Relaxed crystal structures

SrHf2N3 (C2/m), relaxed in r2SCAN:
{"group": "C2/m", "cell": {"a": 5.764, "b": 9.982, "c": 5.854, "beta": 109.16}, "sites": [["Sr", "4g", 0, 0.167, 0], ["Hf", "2b", 0, 0.5, 0], ["Hf", "2c", 0, 0, 0.5], ["Hf", "4h", 0, 0.6631, 0.5], ["N", "4i", 0.2852, 0, 0.2782], ["N", "8j", 0.247, 0.3464, 0.2801]]}

BaLa2Hf6N9 (C2/m), relaxed in r2SCAN:
{"group": "C2/m", "cell": {"a": 17.106, "b": 3.288, "c": 10.441, "beta": 123.11}, "sites": [["Ba", "2a", 0, 0, 0], ["La", "4i", 0.6671, 0, -0.001], ["Hf", "4i", 0.336, 0, 0.3403], ["Hf", "4i", 0.6708, 0, 0.345], ["Hf", "4i", 0.0039, 0, 0.3451], ["N", "4i", 0.1865, 0, 0.2233], ["N", "4i", 0.5196, 0, 0.229], ["N", "4i", 0.8507, 0, 0.2173], ["N", "4i", 0.167, 0, 0.5013], ["N", "2d", 0, 0.5, 0.5]]}

BaLa6Hf14N21 (P-3), relaxed in r2SCAN:
{"group": "P-3", "cell": {"a": 8.691, "c": 8.677}, "sites": [["Ba", "1a", 0, 0, 0], ["La", "6g", 0.2862, 0.8573, -0.0001], ["Hf", "6g", 0.2383, 0.0478, 0.3434], ["Hf", "6g", 0.3821, 0.4775, 0.3425], ["Hf", "2d", "2/3", "1/3", 0.3412], ["N", "6g", 0.1932, 0.2415, 0.2233], ["N", "6g", 0.4754, 0.095, 0.2174], ["N", "2d", "1/3", "2/3", 0.2175], ["N", "6g", 0.2861, 0.8567, 0.5006], ["N", "1b", 0, 0, 0.5]]}

BaLa5Hf12N18 (C2/m), relaxed in r2SCAN:
{"group": "C2/m", "cell": {"a": 17.077, "b": 3.284, "c": 17.377, "beta": 90.01}, "sites": [["Ba", "2a", 0, 0, 0], ["La", "4i", 0.6676, 0, -0.0003], ["La", "2c", 0, 0, 0.5], ["La", "4i", 0.3333, 0, 0.4999], ["Hf", "4i", 0.2227, 0, 0.172], ["Hf", "4i", 0.556, 0, 0.1739], ["Hf", "4i", 0.8887, 0, 0.1739], ["Hf", "4i", 0.1113, 0, 0.3304], ["Hf", "4i", 0.4445, 0, 0.3307], ["Hf", "4i", 0.7776, 0, 0.3303], ["N", "4i", 0.1123, 0, 0.1125], ["N", "4i", 0.4431, 0, 0.1154], ["N", "4i", 0.7782, 0, 0.1097], ["N", "4i", 0.0003, 0, 0.2522], ["N", "4i", 0.3327, 0, 0.2523], ["N", "4i", 0.667, 0, 0.2515], ["N", "4i", 0.2222, 0, 0.3921], ["N", "4i", 0.5557, 0, 0.3921], ["N", "4i", 0.8889, 0, 0.3922]]}

Hf4N5H2 (P-3m1), relaxed in PBEsol:
{"group": "P-3m1", "cell": {"a": 3.219, "c": 12.868}, "sites": [["N", "1a", 0, 0, 0], ["Hf", "2d", "1/3", "2/3", 0.1008], ["N", "2d", "2/3", "1/3", 0.2014], ["Hf", "2c", 0, 0, 0.3015], ["N", "2d", "1/3", "2/3", 0.3876], ["H", "2d", "1/3", "2/3", 0.4676]]}

BaHf12C3N12 (C2/m), relaxed in r2SCAN:
{"group": "C2/m", "cell": {"a": 5.61, "b": 9.716, "c": 14.686, "beta": 97.35}, "sites": [["Ba", "2a", 0, 0, 0], ["N", "4i", 0.7244, 0, 0.1553], ["N", "8j", 0.7148, 0.3365, 0.1554], ["Hf", "4i", 0.4092, 0, 0.2169], ["Hf", "8j", 0.4034, 0.3314, 0.2169], ["N", "4i", 0.1065, 0, 0.3206], ["N", "8j", 0.1062, 0.3334, 0.3192], ["Hf", "4i", 0.804, 0, 0.4094], ["Hf", "8j", 0.8028, 0.3338, 0.4097], ["C", "2d", 0, 0.5, 0.5], ["C", "4h", 0, 0.1667, 0.5]]}

CsHf12C3N12 (C2/m), relaxed in PBEsol:
{"group": "C2/m", "cell": {"a": 5.605, "b": 9.707, "c": 15.415, "beta": 96.97}, "sites": [["Cs", "2a", 0, 0, 0], ["N", "4i", 0.7275, 0, 0.1766], ["N", "8j", 0.7244, 0.3344, 0.1766], ["Hf", "4i", 0.4115, 0, 0.2308], ["Hf", "8j", 0.4095, 0.3327, 0.2308], ["N", "4i", 0.1109, 0, 0.3325], ["N", "8j", 0.1108, 0.3333, 0.3321], ["Hf", "4i", 0.8042, 0, 0.413], ["Hf", "8j", 0.8039, 0.3335, 0.413], ["C", "2d", 0, 0.5, 0.5], ["C", "4h", 0, 0.1667, 0.5]]}

SrHf12C3N12 (C2/m), relaxed in r2SCAN:
{"group": "C2/m", "cell": {"a": 5.608, "b": 9.713, "c": 14.278, "beta": 97.55}, "sites": [["Sr", "2a", 0, 0, 0], ["N", "4i", 0.7232, 0, 0.1452], ["N", "8j", 0.7106, 0.3375, 0.1453], ["Hf", "4i", 0.4076, 0, 0.2086], ["Hf", "8j", 0.4003, 0.3309, 0.2086], ["N", "4i", 0.1049, 0, 0.3157], ["N", "8j", 0.1044, 0.3334, 0.3138], ["Hf", "4i", 0.8034, 0, 0.4067], ["Hf", "8j", 0.8018, 0.3339, 0.4071], ["C", "2d", 0, 0.5, 0.5], ["C", "4h", 0, 0.1668, 0.5]]}

SrHf18C4N17 (C2/m), relaxed in r2SCAN:
{"group": "C2/m", "cell": {"a": 5.595, "b": 9.692, "c": 19.5, "beta": 95.39}, "sites": [["Sr", "2a", 0, 0, 0], ["N", "4i", 0.3625, 0, 0.1059], ["N", "8j", 0.3745, 0.3376, 0.1059], ["Hf", "4i", 0.7144, 0, 0.1529], ["Hf", "8j", 0.7213, 0.3309, 0.152], ["N", "4i", 0.0787, 0, 0.2304], ["N", "8j", 0.0772, 0.3329, 0.2291], ["Hf", "4i", 0.4272, 0, 0.2969], ["Hf", "8j", 0.4354, 0.3318, 0.297], ["N", "4i", 0.788, 0, 0.364], ["C", "8j", 0.7886, 0.3331, 0.3636], ["Hf", "4i", 0.1481, 0, 0.4317], ["Hf", "8j", 0.1419, 0.3314, 0.4308], ["N", "2d", 0, 0.5, 0.5], ["N", "4h", 0, 0.1682, 0.5]]}

LaHf2N3 (P-3m1), relaxed in PBEsol:
{"group": "P-3m1", "cell": {"a": 3.262, "c": 8.516}, "sites": [["La", "1a", 0, 0, 0], ["Hf", "2d", "2/3", "1/3", 0.3425], ["N", "2d", "1/3", "2/3", 0.2132], ["N", "1b", 0, 0, 0.5]]}

LaHf2N3 (P63/mmc), relaxed in r2SCAN:
{"group": "P6_3/mmc", "cell": {"a": 3.276, "c": 17.571}, "sites": [["La", "2a", 0, 0, 0], ["N", "4f", "1/3", "2/3", 0.1082], ["Hf", "4f", "2/3", "1/3", 0.1674], ["N", "2b", 0, 0, 0.25]]}

LaHf2N3 (P63/mmc), relaxed in r2SCAN:
{"group": "P6_3/mmc", "cell": {"a": 3.282, "c": 17.275}, "sites": [["La", "2b", 0, 0, 0.25], ["Hf", "4f", "1/3", "2/3", 0.078], ["N", "4f", "2/3", "1/3", 0.1419], ["N", "2a", 0, 0, 0]]}

LaHf2N3 (P63mc), relaxed in r2SCAN:
{"group": "P6_3mc", "cell": {"a": 3.267, "c": 17.337}, "sites": [["Hf", "2a", 0, 0, 0], ["N", "2b", "1/3", "2/3", 0.0846], ["Hf", "2b", "2/3", "1/3", 0.1568], ["N", "2a", 0, 0, 0.2233], ["La", "2b", "1/3", "2/3", 0.3313], ["N", "2b", "2/3", "1/3", 0.431]]}
